Relaxed structures: amorphous Nb40Ta30Ti23Si7 oxide

A learned potential made each cell by melting and quenching, and DFT then relaxed it at 0 K.

A cell of the glass, with its volume free (Nb11O68Si2Ta9Ti7), relaxed in r2SCAN+rVV10:
97
Lattice="11.2273 0 0 0 11.2273 0 0 0 11.2273" pbc="T T T"
Ti 6.659 8.748 0.128
O 9.153 0.005 0.218
O 6.966 1.651 0.345
Nb 4.118 10.897 0.785
O 6.463 7.06 0.853
O 4.072 3.797 0.982
O 4.987 8.982 1.273
Ta 7.676 0.201 1.406
Ta 2.352 2.906 1.352
O 3.054 1.229 1.52
O 7.591 9.478 1.494
O 0.473 2.778 1.843
O 5.79 0.214 2.242
O 0.472 10.626 2.219
O 9.311 4.377 2.398
O 4.077 6.342 2.547
Nb 5.513 7.439 2.51
O 2.04 4.497 2.632
O 2.05 8.245 2.612
O 0.293 6.199 2.843
O 3.515 10.503 2.789
O 8.594 0.81 2.872
Ta 0.004 4.327 2.885
Ti 2.128 6.513 3.063
Ta 1.638 10.003 3.33
O 6.241 4.042 3.501
Nb 8.128 4.19 3.836
O 6.874 7.002 3.777
O 3.903 2.633 3.894
Ta 5.218 10.526 3.859
O 5.029 8.705 3.995
O 7.062 10.658 4.462
O 1.897 0.405 4.599
Si 5.091 3.575 4.55
O 10.916 3.869 4.627
O 8.429 2.592 4.67
Nb 8.451 0.651 4.861
O 2.32 6.639 4.876
O 0.761 9.255 4.919
O 8.475 5.482 5.028
O 9.319 8.422 5.059
Ta 3.007 1.655 5.312
O 4.436 4.836 5.324
O 4.554 0.227 5.351
O 9.925 10.992 5.385
Nb 7.93 7.406 5.48
O 5.697 2.599 5.693
O 1.824 3.015 5.682
Ti 3.382 6.031 6.164
Nb 10.804 9.352 6.316
Ti 0.122 3.375 6.467
O 6.913 8.759 6.504
O 7.568 0.91 6.621
O 10.094 2.155 6.769
Ti 5.559 1.303 7.033
O 4.477 7.241 6.989
O 11.021 7.675 7.032
O 8.61 6.837 7.128
O 3.621 1.683 7.238
O 10.75 4.889 7.22
O 8.037 3.644 7.402
O 0.761 10.082 7.649
O 2.393 5.547 7.651
O 9.141 9.756 7.833
O 5.638 10.833 7.931
Ti 10.155 6.333 8.039
Nb 8.652 1.918 8.099
O 1.194 2.909 8.103
O 6.354 5.736 8.051
Nb 7.112 9.651 8.145
Si 5.336 6.941 8.344
O 6.112 2.169 8.52
O 10.161 0.901 8.964
Nb 2.56 2.249 9.025
Nb 7.607 4.554 9.023
O 6.009 8.261 9.03
O 7.75 0.27 9.122
O 2.195 0.413 9.145
O 2.491 8.301 9.051
O 3.961 3.627 9.237
Ta 2.103 6.446 9.292
O 8.946 5.7 9.427
O 0.279 6.566 9.403
Nb 1.58 9.91 9.379
O 4.325 6.428 9.528
O 8.452 2.883 9.7
Ta 9.539 10.551 9.739
O 8.032 9.173 10.003
Ti 6.112 1.066 10.099
O 11.194 9.663 10.252
O 6.29 4.566 10.495
O 4.344 1.125 10.564
Ta 4.428 4.723 10.635
O 1.917 2.779 10.754
O 2.525 5.543 10.877
O 5.929 10.557 10.939
O 2.805 10.064 11.096

A cell of the glass, with its volume free (Nb13O73Si2Ta9Ti7), relaxed in r2SCAN+rVV10:
104
Lattice="11.249 0 0 0 11.249 0 0 0 11.249" pbc="T T T"
O 9.481 7.678 0.077
Nb 3.304 5.052 0.226
Si 10.873 6.926 0.421
O 4.304 8.68 0.353
O 8.495 0.638 0.493
O 3.151 0.615 0.749
Nb 2.368 8.522 0.734
O 0.032 2.467 0.784
O 7.706 5.637 0.84
O 6.449 2.98 0.985
O 10.691 5.499 1.133
O 0.56 7.991 1.17
Nb 7.994 7.583 1.318
Ti 0.483 4.036 1.421
O 7.754 9.412 1.64
O 8.836 2.792 1.706
Ti 7.481 1.129 1.827
O 4.596 5.023 1.834
O 5.959 0.02 1.881
O 2.249 4.557 1.974
Nb 3.998 0.205 2.178
O 2.498 9.728 2.324
O 4.472 2.161 2.534
O 2.906 7.244 2.503
Ta 5.61 3.551 2.784
O 9.121 7.059 2.813
O 6.667 7.564 2.88
O 8.179 0.022 3.182
O 10.93 3.769 3.163
O 4.804 9.422 3.239
Ta 6.722 9.643 3.258
O 7.319 4.779 3.382
Ta 3.331 5.576 3.444
O 7.018 2.309 3.524
Nb 8.896 3.468 3.489
O 3.192 0.453 3.902
Ta 3.058 8.736 3.928
O 4.675 4.438 4.239
Ta 7.938 6.558 4.274
O 1.874 5.151 4.517
O 9.222 2.16 4.692
O 9.406 5.003 4.683
O 3.902 7.06 4.71
O 7.877 8.776 4.659
O 6.243 10.973 4.727
O 1.366 8.291 4.846
Ti 7.754 0.769 4.883
Ti 0.276 4.335 4.939
O 6.28 6.509 5.257
O 4.853 2.114 5.467
O 3.304 9.716 5.558
Nb 3.854 0.461 5.697
O 0.653 2.836 5.747
O 8.95 11.003 5.914
O 8.691 6.931 6.051
O 7.392 4.405 6.441
O 2.433 1.181 6.502
O 7.282 1.767 6.523
O 11.049 5.226 6.48
Ta 4.992 6.941 6.538
Nb 5.859 3.259 6.586
Nb 8.529 9.069 6.554
Nb 1.609 8.426 6.74
O 5.946 8.664 6.684
Nb 9.196 5.02 6.924
O 10.366 8.786 6.885
O 4.823 5.008 6.956
O 3.221 7.609 7.118
O 4.919 11.148 7.194
Ti 1.008 2.002 7.423
O 9.446 3.122 7.393
Nb 8.979 1.313 7.557
O 10.905 0.792 7.668
O 1.516 9.95 7.729
Si 5.892 9.981 7.694
O 7.457 10.426 7.659
O 0.755 7.089 7.903
O 5.32 2.987 8.267
O 0.816 3.625 8.346
O 8.407 8.23 8.31
O 9.424 5.844 8.523
O 5.43 6.791 8.476
Nb 10.194 7.836 8.749
O 2.965 5.42 8.808
O 1.88 1.159 8.955
Ti 4.941 4.843 9.013
Ta 1.182 5.299 9.039
O 5.329 9.465 9.111
O 8.677 1.26 9.279
Nb 0.978 10.9 9.445
O 10.79 9.357 9.461
O 6.713 4.577 9.625
O 0.052 6.625 10.111
Ta 5.316 7.907 10.201
O 4.058 3.77 10.426
O 10.95 0.511 10.461
O 9.235 3.463 10.467
O 1.957 9.765 10.625
O 4.829 6.053 10.676
O 1.44 4.528 10.829
O 6.963 7.891 10.886
Ti 9.804 1.776 11.104
O 2.529 6.837 11.123
Ta 7.612 4.08 11.152

A cell of the glass, with its volume free (Nb11O68Si2Ta9Ti7), relaxed in r2SCAN+rVV10:
97
Lattice="10.9147 0 0 0 10.9147 0 0 0 10.9147" pbc="T T T"
O 3.318 0.412 0.047
O 6.622 2.666 0.007
O 5.738 6.648 0.023
O 0.512 0.238 0.13
O 3.136 5.782 0.122
Nb 4.235 7.536 0.562
O 7.668 0.226 0.695
Nb 2.662 4.167 0.731
Ta 10.106 7.427 0.963
O 5.112 9.05 1.159
O 9.765 5.556 1.326
Nb 1.882 0.332 1.373
Nb 7.895 2.242 1.358
O 8.845 8.673 1.488
Ti 7.006 9.249 1.481
O 5.195 1.524 1.759
O 2.526 2.102 1.858
O 2.416 9.549 1.97
O 4.137 4.147 2.144
O 1.537 4.702 2.178
O 9.969 2.709 2.385
Ti 10.619 4.455 2.441
O 3.474 6.995 2.392
O 0.451 7.439 2.414
O 7.384 3.604 2.51
O 6.646 7.549 2.596
O 0.524 0.414 2.815
O 6.868 10.164 3.038
Ta 4.096 2.339 3.212
O 8.091 1.422 3.395
Ti 2.295 8.337 3.386
Nb 3.314 5.319 3.703
Nb 10.263 1.379 3.861
O 9.069 7.565 3.907
O 10.52 5.213 4.017
O 3.657 0.69 4.095
O 5.64 2.626 4.21
Nb 7.253 7.079 4.226
O 2.969 3.54 4.259
O 7.769 5.308 4.269
O 1.863 6.525 4.325
O 5.044 5.48 4.364
Ta 10.809 7.154 4.395
Nb 7.396 3.404 4.536
O 0.849 8.801 4.461
O 3.526 8.914 4.591
Ta 7.558 10.814 4.647
O 0.524 2.235 4.936
O 9.456 10.847 4.88
O 9.136 3.017 5.199
O 7.702 8.872 5.374
O 5.808 10.267 5.483
Ta 3.849 10.492 5.618
O 6.052 7.073 5.845
O 7.221 1.451 5.873
O 3.218 5.525 5.866
O 6.547 4.226 6.134
O 2.112 10.897 6.248
O 10.857 6.659 6.293
Ta 5.071 5.347 6.462
Ti 10.521 2.928 6.575
Ti 6.462 8.765 6.77
Ta 1.629 6.012 6.857
O 4.543 0.972 6.958
O 1.122 3.965 6.978
O 10.819 1.288 7.286
O 4.519 9.075 7.269
O 2.356 7.687 7.394
Si 1.347 0.575 7.541
Nb 6.273 1.157 7.556
O 4.108 3.988 7.578
O 7.046 10.218 7.844
O 9.333 3.543 7.915
O 4.741 6.564 7.979
O 7.308 7.639 8.005
O 2.236 1.758 8.225
Si 3.786 7.899 8.158
O 6.353 2.837 8.29
O 1.23 10.198 8.498
Ta 2.578 3.571 8.6
O 2.023 5.467 8.601
O 8.114 1.285 8.939
Nb 8.062 3.256 9.266
O 7.37 5.048 9.381
O 9.381 9.862 9.452
O 5.717 0.481 9.574
Ta 7.294 6.937 9.704
Ti 7.726 10.555 9.744
O 3.648 8.204 9.753
Ti 0.168 9.785 9.874
O 3.905 3.101 10.177
O 1.491 3.591 10.295
O 9.037 7.002 10.251
O 7.067 8.862 10.426
O 0.494 8.207 10.722
Nb 4.836 1.539 10.802
O 9.048 2.955 10.913

A cell of the glass, with its volume free (Nb13O73Si2Ta9Ti7), relaxed in r2SCAN+rVV10:
104
Lattice="11.2395 0 0 0 11.2395 0 0 0 11.2395" pbc="T T T"
O 8.242 1.119 0.149
O 5.049 1.67 0.148
O 3.781 10.234 0.188
Nb 11.19 4.537 0.309
O 7.269 4.042 0.457
O 1.573 0.29 0.566
Ta 6.86 2.243 0.567
O 6.495 10.257 0.633
O 0.33 9.132 0.837
Ta 3.453 0.773 0.906
O 10.817 6.486 1.076
O 2.747 2.466 1.272
O 2.868 6.284 1.531
Ti 2.966 4.23 1.605
Ti 0.03 10.752 1.665
Nb 7.944 9.54 1.788
O 10.89 1.558 2.024
O 1.07 4.112 2.031
O 9.928 4.352 1.95
O 6.547 8.113 2.086
O 9.513 10.557 2.206
O 7.034 2.064 2.446
O 9.069 8.02 2.365
O 4.297 0.527 2.508
Ta 9.655 6.245 2.61
O 4.309 4.04 2.776
O 7.842 5.731 2.878
Ti 10.906 2.952 2.983
O 6.858 10.431 3.191
O 1.175 10.494 3.154
Ti 6.576 6.922 3.388
O 3.879 9.541 3.794
Nb 5.281 10.952 3.989
O 9.278 3.083 4.085
O 5.051 6.128 4.114
Si 4.911 4.512 4.207
O 10.71 6.314 4.156
Ta 7.529 2.436 4.279
O 6.414 3.97 4.424
O 0.609 2.206 4.505
Nb 2.212 9.84 4.581
O 5.511 1.575 4.735
O 1.444 8.161 4.727
O 3.182 0.538 4.939
O 7.237 7.707 4.908
O 7.989 0.737 5.008
O 3.952 3.795 5.328
O 5.448 10.337 5.719
O 8.218 5.419 5.835
Nb 0.29 6.947 5.846
Nb 3.891 1.949 5.882
O 1.063 10.751 6.031
Nb 0.537 1.509 6.184
O 10.059 0.139 6.457
O 7.791 2.759 6.455
O 10.602 8.405 6.528
Ta 7.04 6.827 6.565
O 10.765 5.405 6.684
O 3.348 9.18 6.721
O 2.147 2.201 6.802
O 10.399 2.629 6.848
Ta 8.365 0.952 6.924
Nb 9.222 4.244 6.866
O 5.64 5.578 6.976
O 1.804 6.828 6.956
O 5.946 8.276 7.169
O 4.697 1.106 7.386
Ta 11.065 10.016 7.532
O 7.122 10.938 7.46
Nb 5.389 9.99 7.581
O 8.297 7.341 7.888
Ta 2.784 8.037 8.131
O 0.548 0.551 8.406
O 4.426 3.562 8.367
Si 4.938 5.126 8.39
O 1.262 9.187 8.388
O 8.499 4.541 8.468
O 9.56 9.879 8.702
O 8.939 1.208 8.776
O 3.768 6.233 8.771
O 4.256 8.994 8.976
Nb 4.878 1.833 9.248
O 6.828 9.043 9.432
O 5.313 11.118 9.363
O 6.113 5.28 9.499
Nb 8.554 8.198 9.614
O 6.55 2.42 9.675
O 10.482 7.682 9.81
O 2.99 1.385 9.967
Ti 9.084 0.038 10.149
Nb 1.062 1.203 10.123
Ti 7.784 5.023 10.216
O 2.224 7.795 10.172
O 0.529 2.897 10.508
O 9.658 4.641 10.593
O 8.035 6.771 10.712
Ta 5.294 9.403 10.701
O 10.702 0.218 10.845
O 1.252 5.646 10.761
Nb 3.384 6.409 11.037
Ti 0.478 7.635 11.047
O 8.746 9.513 11.126
O 3.763 4.553 11.157
O 4.883 7.593 11.178

A cell of the glass, with its volume free (Nb13O73Si2Ta9Ti7), relaxed in r2SCAN+rVV10:
104
Lattice="11.0584 0 0 0 11.0584 0 0 0 11.0584" pbc="T T T"
O 5.495 2.137 0.087
O 5.324 4.937 0.188
O 2.407 0.448 0.407
O 8.043 5.123 0.42
O 2.352 3.988 0.549
O 0.655 2.285 0.66
O 9.705 8.663 0.775
Ta 1.146 5.599 1.002
Nb 4.61 6.481 0.961
Ti 0.509 0.451 1.084
O 10.286 5.21 1.227
O 1.151 9.607 1.187
Nb 3.121 9.878 1.477
O 3.7 8.206 1.631
O 7.178 0.776 1.7
O 6.91 3.357 1.82
Nb 5.483 1.596 1.953
Ti 2.149 2.883 2.031
O 6.053 7.184 1.994
O 9.32 2.564 2.146
O 4.494 11.039 2.164
O 10.132 10.955 2.193
O 3.893 2.666 2.291
Nb 8.713 4.246 2.255
O 1.527 6.778 2.328
O 8.604 7.106 2.504
O 3.857 5.639 2.562
Nb 9.368 8.875 2.613
Ti 8.62 0.771 2.776
O 1.513 1.2 2.836
O 1.356 4.358 2.778
O 8.048 10.003 3.219
O 7.226 5.075 3.601
Nb 6.942 6.837 3.596
O 10.819 8.781 3.72
O 2.117 9.882 3.673
O 9.679 4.529 3.902
Nb 2.522 5.658 3.945
O 5.797 1.661 3.957
Si 1.876 0.354 4.182
O 3.114 7.576 4.295
O 8.643 1.414 4.47
O 3.044 3.943 4.695
O 0.929 6.455 4.781
Ta 1.246 8.325 4.84
O 3.25 0.84 4.882
O 8.095 7.897 4.883
O 5.649 7.469 4.957
O 0.719 0.534 5.298
Ta 5.053 0.878 5.425
O 5.607 10.138 5.453
Ti 9.441 4.28 5.649
O 7.767 3.673 6.005
O 3.181 5.904 6.058
Ta 7.046 8.879 6.089
O 10.192 2.689 6.214
Ta 3.961 7.615 6.161
O 8.119 10.409 6.169
Ta 8.613 1.206 6.345
O 10.965 8.435 6.291
O 2.554 8.856 6.272
O 6.636 1.352 6.547
Ti 3.418 3.951 6.498
O 9.65 5.855 6.537
O 5.327 4.67 6.633
O 4.536 2.365 6.735
O 1.821 2.937 6.814
Nb 0.669 1.5 6.991
Nb 6.335 3.281 7.227
O 5.536 8.235 7.25
O 10.017 0.486 7.481
Ta 10.168 7.335 7.597
O 8.215 8.275 7.663
O 1.655 0.257 7.905
O 8.27 2.165 8.066
O 0.856 6.799 8.084
O 3.128 4.652 8.314
O 3.547 7.441 8.279
O 4.167 10.566 8.377
O 11.045 2.252 9.014
O 6.462 3.795 9.016
Ta 2.301 6.091 9.064
O 6.563 9.473 9.132
O 9.518 6.1 9.211
O 9.985 8.685 9.178
Nb 4.872 8.822 9.163
Si 8.209 9.035 9.243
Nb 9.32 1.291 9.437
Nb 2.763 0.054 9.484
O 2.715 2.005 9.505
O 8.492 10.662 9.538
O 1.666 9.418 9.616
O 0.946 4.834 9.869
Ti 1.356 3.038 10.109
O 7.909 7.849 10.37
O 5.134 7.529 10.463
O 10.787 0.011 10.573
O 8.378 2.384 10.592
Ti 0.24 9.047 10.588
O 3.946 9.83 10.694
Nb 6.684 3.6 10.922
O 2.782 6.39 10.926
Ta 9.27 6.634 10.927
O 0.252 7.087 10.947

A cell of the glass, with its volume free (Nb11O70Si3Ta9Ti7), relaxed in r2SCAN+rVV10:
100
Lattice="11.1294 0 0 0 11.1294 0 0 0 11.1294" pbc="T T T"
O 0.134 5.745 0.015
Ta 5.013 5.671 0.12
O 8.962 4.264 0.294
O 10.824 10.62 0.382
O 7.855 9.503 0.488
Nb 4.807 1.919 0.639
O 5.352 3.654 0.582
O 3.42 6.909 0.817
O 6.115 7.328 0.764
O 1.641 9.089 0.815
O 0.565 3.137 0.981
Ta 7.829 7.729 1.247
O 2.947 1.627 1.324
Si 11.01 6.386 1.5
O 10.161 7.825 1.581
O 9.107 2.181 1.813
Ti 11.047 9.498 1.874
Ta 8.879 4.019 2.186
O 4.804 5.569 2.194
O 1.272 6.798 2.18
O 10.308 5.287 2.448
O 7.691 5.842 2.355
O 5.248 1.52 2.47
Ta 1.79 2.52 2.469
O 2.345 4.39 2.451
O 9.665 10.48 2.561
Ta 2.964 6.161 2.733
O 0.315 1.461 3.02
O 7.165 3.592 3.036
O 7.841 8.608 2.974
Ta 9.54 1.041 3.338
O 0.912 9.737 3.396
O 3.175 8.081 3.552
O 7.619 1.115 3.723
Ta 6.209 5.281 3.657
O 9.679 3.278 4.029
Nb 6.07 2.141 4.083
O 5.826 7.17 4.129
O 2.634 2.265 4.154
O 5.093 3.833 4.186
Ti 6.901 8.552 4.447
O 3.028 5.778 4.639
Nb 2.055 8.986 4.67
O 0.844 7.307 4.753
O 5.976 10.057 4.958
O 9.738 0.358 5.146
O 3.154 10.494 5.211
Si 10.201 4.023 5.376
O 0.656 4.422 5.392
O 6.989 5.207 5.377
O 4.793 1.454 5.577
O 9.487 5.448 5.649
Ti 2.679 1.551 5.828
O 7.05 2.595 5.801
Nb 1.593 6.022 5.846
O 8.099 8.067 5.792
O 0.988 1.014 5.925
Si 10.839 0.113 6.274
Nb 4.871 10.673 6.336
O 0.264 9.701 6.373
Ta 8.032 6.339 6.492
O 2.28 8.12 6.546
O 9.894 3.026 6.629
O 2.567 2.853 7.072
Ti 6.158 2.249 7.259
O 4.624 9.051 7.316
O 2.806 5.572 7.416
O 0.192 6.69 7.356
O 6.216 6.7 7.353
O 3.359 0.36 7.504
O 6.044 0.382 7.582
O 10.219 0.614 7.71
Ta 0.771 8.346 7.773
O 5.001 3.548 7.861
Nb 9.406 2.401 8.326
O 8.555 6.184 8.266
Nb 3.247 4.077 8.375
O 7.585 2.565 8.479
Nb 5.581 7.971 8.476
O 10.626 9.298 8.931
O 9.772 4.161 9.067
O 6.805 9.181 9.139
Ti 3.148 0.35 9.29
O 1.873 8.018 9.32
O 1.375 0.179 9.403
O 1.518 3.803 9.417
O 8.671 0.277 9.702
O 4.541 7.287 9.843
Nb 10.64 11.003 9.758
O 10.556 1.985 9.87
Ti 8.36 5.402 9.944
O 3.801 1.883 9.983
O 3.775 4.877 10.095
O 6.555 5.4 10.129
O 3.823 9.976 10.214
Ti 7.238 10.569 10.334
Nb 0.078 3.88 10.514
Nb 2.875 8.427 10.822
O 8.669 6.882 10.877
O 6.051 0.688 11.017
